Relaxed point defects in Hf7N8 (P-1)

Each is one defect in a periodic cell, named by the atoms that it adds and removes. Nearby atoms may have rearranged, and its site needn't be the most stable one. Unless it was free, the lattice is the bulk crystal's, which may come from another functional.

One interstitial He atom (HeHf35N40), relaxed in r2SCAN with the lattice free:
76
Lattice="4.5798 5.7592 -6.1059 7.3546 -0.3192 6.0993 8.2231 -5.1238 -6.1051" pbc="T T T"
N 11.809 -0.168 -10.357
Hf 11.001 1.827 -9.916
Hf 10.946 -0.814 -8.416
N 10.137 1.179 -7.974
N 15.639 1.179 -7.976
Hf 9.164 3.151 -7.692
N 12.765 -0.308 -7.176
Hf 11.995 1.743 -6.935
N 10.049 -1.684 -6.508
Hf 8.219 -5.095 -6.107
Hf 9.148 0.346 -6.115
Hf 14.649 0.347 -6.118
N 7.317 -3.063 -5.718
N 12.821 -3.064 -5.719
N 8.247 2.377 -5.721
N 13.75 2.377 -5.723
Hf 6.3 -1.05 -5.294
Hf 11.803 -1.051 -5.298
Hf 17.304 -1.051 -5.299
Hf 7.229 4.389 -5.298
N 10.103 -4.441 -5.053
N 5.531 1.001 -5.053
N 11.033 0.999 -5.058
N 16.534 1 -5.057
Hf 9.131 -2.458 -4.537
Hf 14.634 -2.456 -4.541
Hf 4.56 2.982 -4.537
Hf 10.061 2.977 -4.542
N 8.159 -0.486 -4.255
N 13.661 -0.488 -4.258
Hf 11.917 -3.932 -3.815
Hf 7.349 1.507 -3.813
Hf 12.856 1.506 -3.815
N 11.95 3.505 -3.455
N 5.51 -1.917 -3.446
N 11.01 -1.917 -3.449
N 16.515 -1.921 -3.449
N 6.438 3.523 -3.448
N 8.206 -3.149 -2.677
N 13.701 -3.131 -2.675
N 3.634 2.293 -2.676
N 9.136 2.295 -2.681
N 14.64 2.291 -2.681
Hf 7.294 -1.134 -2.313
Hf 12.794 -1.133 -2.314
Hf 8.218 4.307 -2.313
N 6.487 0.861 -1.871
N 11.99 0.862 -1.871
Hf 10.085 -2.606 -1.588
Hf 15.589 -2.603 -1.587
Hf 5.513 2.835 -1.587
Hf 11.016 2.829 -1.589
N 3.613 -0.625 -1.07
N 9.116 -0.626 -1.073
N 14.617 -0.625 -1.072
N 10.036 4.811 -1.057
Hf 12.913 -4.012 -0.825
Hf 2.844 1.428 -0.826
Hf 8.346 1.425 -0.831
Hf 13.848 1.425 -0.832
N 6.399 -2.004 -0.405
N 11.9 -2.003 -0.406
N 7.328 3.438 -0.406
N 12.829 3.437 -0.41
Hf 5.497 0.029 -0.016
Hf 11.001 0.027 -0.012
N 10.1 2.06 0.381
Hf 8.158 -1.373 0.801
N 7.391 0.687 1.033
Hf 10.986 -2.779 1.565
N 4.495 -0.809 1.842
N 10.012 -0.805 1.847
Hf 9.209 1.191 2.289
He 6.424 -0.131 3.041
Hf 9.154 -1.453 3.791
N 8.353 0.547 4.24

One N vacancy (Hf35N39), relaxed in r2SCAN:
74
Lattice="4.5763 5.7556 -6.0945 7.3558 -0.3149 6.0971 0.8606 -4.8085 -12.1937" pbc="T T T"
N 8.279 1.464 -14.06
N 5.404 -0.025 -13.246
Hf 4.642 2.028 -13.011
Hf 7.295 0.631 -12.193
N 5.476 -2.772 -11.799
N 6.391 2.664 -11.793
Hf 4.447 -0.779 -11.372
Hf 9.942 -0.76 -11.369
N 3.68 1.284 -11.138
N 9.174 1.286 -11.125
Hf 7.287 -2.171 -10.634
N 6.307 -0.193 -10.336
N 11.81 -0.195 -10.341
Hf 5.491 1.792 -9.895
Hf 11.01 1.797 -9.898
Hf 4.674 -3.618 -9.835
N 3.652 -1.658 -9.539
N 9.166 -1.631 -9.526
N 4.586 3.805 -9.53
N 6.365 -2.865 -8.765
N 7.28 2.576 -8.765
Hf 10.944 -0.856 -8.387
Hf 5.465 -0.834 -8.384
N 4.619 1.134 -7.96
N 10.144 1.15 -7.961
Hf 2.734 -2.326 -7.675
Hf 8.234 -2.323 -7.661
Hf 3.666 3.115 -7.676
Hf 9.156 3.136 -7.668
N 7.263 -0.342 -7.161
Hf 5.555 -3.706 -6.884
Hf 6.481 1.726 -6.917
N 4.535 -1.706 -6.488
N 10.046 -1.696 -6.496
N 5.466 3.712 -6.487
Hf 3.652 0.309 -6.095
Hf 9.144 0.328 -6.115
N 7.328 -3.094 -5.689
N 2.746 2.337 -5.698
N 8.245 2.348 -5.705
Hf 6.297 -1.09 -5.285
Hf 7.268 4.279 -5.304
N 5.52 0.972 -5.036
Hf 3.628 -2.494 -4.517
Hf 9.1 -2.393 -4.511
Hf 10.064 2.94 -4.521
Hf 4.564 2.951 -4.522
N 2.657 -0.514 -4.239
N 8.163 -0.503 -4.238
Hf 1.851 1.477 -3.779
Hf 7.342 1.475 -3.8
N 5.515 -1.951 -3.433
N 6.444 3.496 -3.437
N 8.216 -3.167 -2.663
N 3.638 2.26 -2.652
N 9.128 2.257 -2.668
Hf 1.8 -1.16 -2.28
Hf 7.285 -1.163 -2.291
Hf 8.234 4.282 -2.296
N 0.972 0.831 -1.862
N 6.489 0.83 -1.848
Hf 5.508 2.808 -1.565
N 3.623 -0.651 -1.071
N 9.111 -0.653 -1.053
N 10.048 4.781 -1.065
Hf 2.845 1.394 -0.806
Hf 8.347 1.4 -0.818
N 6.4 -2.028 -0.392
N 7.34 3.413 -0.397
Hf 11.863 5.419 -0.061
Hf 5.487 0.003 0.002
Hf 8.146 -1.386 0.826
N 7.392 0.658 1.058
N 4.504 -0.821 1.865
